Relaxed surfaces of IrRh3 (Pm-3m)

Miller indices refer to the conventional cell with roughly a = 3.8 Å. A slab's termination, or an adsorbate's site, needn't be the most stable one. Unless it was free, the lattice is the bulk crystal's, which may come from another functional.

A (111) slab (7 Ir and 21 Rh atoms), relaxed in r2SCAN:
28
Lattice="5.3883 0 0 2.6942 4.6664 0 0 0 27.5386" pbc="T T F"
Ir 0 0 7.239
Rh 4.044 2.335 7.224
Rh 6.732 2.335 7.224
Rh 5.388 4.663 7.224
Rh 1.348 0.778 9.388
Rh 4.041 0.778 9.388
Rh 2.694 3.11 9.388
Ir 5.388 3.111 9.368
Ir 2.694 1.555 11.556
Rh 5.388 1.556 11.563
Rh 4.041 3.889 11.563
Rh 6.735 3.889 11.563
Ir 0 0 13.769
Rh 2.694 0 13.769
Rh 1.347 2.333 13.769
Rh 4.041 2.333 13.769
Rh 1.347 0.778 15.975
Rh 4.041 0.778 15.975
Rh 2.694 3.111 15.975
Ir 5.388 3.111 15.982
Ir 2.694 1.555 18.171
Rh 5.388 1.556 18.151
Rh 4.042 3.888 18.151
Rh 6.735 3.888 18.151
Ir 0 0 20.299
Rh 2.694 0.003 20.315
Rh 1.35 2.331 20.315
Rh 4.038 2.331 20.315

A (221) slab (9 Ir and 27 Rh atoms), relaxed in r2SCAN with the first 16 atoms held:
36
Lattice="5.3883 0 0 2.6942 8.0825 0 0 0 25.1353" pbc="T T F"
Ir 2.694 6.286 10.345
Rh 5.388 6.286 10.345
Rh 1.347 4.041 10.98
Rh 4.041 4.041 10.98
Rh 2.694 1.796 11.615
Ir 5.388 1.796 11.615
Rh 4.041 7.633 12.25
Rh 6.735 7.633 12.25
Rh 2.694 5.388 12.885
Ir 5.388 5.388 12.885
Rh 1.347 3.143 13.52
Rh 4.041 3.143 13.52
Ir 2.694 0.898 14.155
Rh 5.388 0.898 14.155
Rh 4.041 6.735 14.79
Rh 6.735 6.735 14.79
Rh 1.357 1.288 7.295
Rh 4.031 1.288 7.295
Rh 2.694 7.183 7.869
Ir 5.388 7.206 7.877
Rh 4.039 4.977 8.484
Rh 6.738 4.977 8.484
Ir 2.694 2.734 9.001
Rh 5.388 2.733 9.058
Rh 1.344 0.474 9.742
Rh 4.044 0.474 9.742
Ir 2.694 4.464 15.437
Rh 5.388 4.476 15.381
Rh 1.336 2.196 16.116
Rh 4.052 2.196 16.116
Ir 2.694 8.027 16.644
Rh 5.388 8.05 16.655
Rh 4.042 5.831 17.283
Rh 6.735 5.831 17.283
Ir 5.388 3.662 17.819
Rh 2.694 3.632 17.864

A (110) slab (6 Ir and 18 Rh atoms), relaxed in r2SCAN with the first 8 atoms held:
24
Lattice="3.8101 0 0 0 5.3883 0 0 0 29.1579" pbc="T T F"
Rh 1.905 1.347 12.558
Rh 1.905 4.041 12.558
Rh 0 0 13.905
Ir 0 2.694 13.905
Rh 1.905 1.347 15.252
Rh 1.905 4.041 15.252
Ir 0 0 16.6
Rh 0 2.694 16.6
Rh 1.905 1.361 7.304
Rh 1.905 4.028 7.304
Rh 0 0 8.544
Ir 0 2.694 8.451
Rh 1.905 1.346 9.884
Rh 1.905 4.042 9.884
Ir 0 0 11.238
Rh 0 2.694 11.231
Rh 1.905 1.352 17.922
Rh 1.905 4.037 17.922
Rh 0 0 19.263
Ir 0 2.694 19.311
Rh 1.905 1.337 20.673
Rh 1.905 4.051 20.673
Ir 0 0 21.844
Rh 0 2.694 21.881

A (211) slab (14 Ir and 42 Rh atoms), relaxed in r2SCAN:
56
Lattice="5.3883 0 0 0 13.1986 0 0 0 25.2283" pbc="T T F"
Rh 2.694 0.007 7.318
Ir 0 0.082 7.336
Rh 1.35 2.2 8.01
Rh 4.038 2.2 8.01
Rh 1.341 8.899 8.076
Rh 4.048 8.899 8.076
Ir 2.694 10.997 8.718
Rh 0 11.054 8.68
Rh 0 4.385 8.761
Ir 2.694 4.375 8.78
Rh 1.355 6.594 9.465
Rh 4.033 6.594 9.465
Rh 1.352 13.182 9.555
Rh 4.036 13.182 9.555
Ir 0 2.227 10.29
Rh 2.694 2.21 10.318
Ir 0 8.794 10.253
Rh 2.694 8.778 10.308
Rh 1.345 4.416 11.053
Rh 4.043 4.416 11.053
Rh 1.344 11.004 11.092
Rh 4.044 11.004 11.092
Ir 2.694 0.008 11.848
Rh 0 6.599 11.826
Ir 2.694 6.598 11.825
Rh 0 0.016 11.851
Rh 1.347 2.2 12.614
Rh 4.041 2.2 12.614
Rh 1.347 8.799 12.614
Rh 4.041 8.799 12.614
Ir 0 4.392 13.381
Rh 2.694 4.384 13.378
Ir 0 11 13.404
Rh 2.694 10.999 13.403
Rh 1.35 6.594 14.137
Rh 4.038 6.594 14.137
Rh 1.349 13.182 14.175
Rh 4.039 13.182 14.175
Rh 0 2.189 14.91
Ir 2.694 2.172 14.939
Rh 0 8.82 14.92
Ir 2.694 8.804 14.975
Rh 1.342 4.416 15.673
Rh 4.046 4.416 15.673
Rh 1.339 11.004 15.763
Rh 4.049 11.004 15.763
Ir 0 0.025 16.448
Rh 2.694 0.015 16.468
Rh 2.694 6.545 16.548
Ir 0 6.601 16.511
Rh 1.344 2.2 17.218
Rh 4.044 2.2 17.218
Rh 1.353 8.7 17.152
Rh 4.035 8.7 17.152
Ir 2.694 4.317 17.892
Rh 0 4.392 17.91
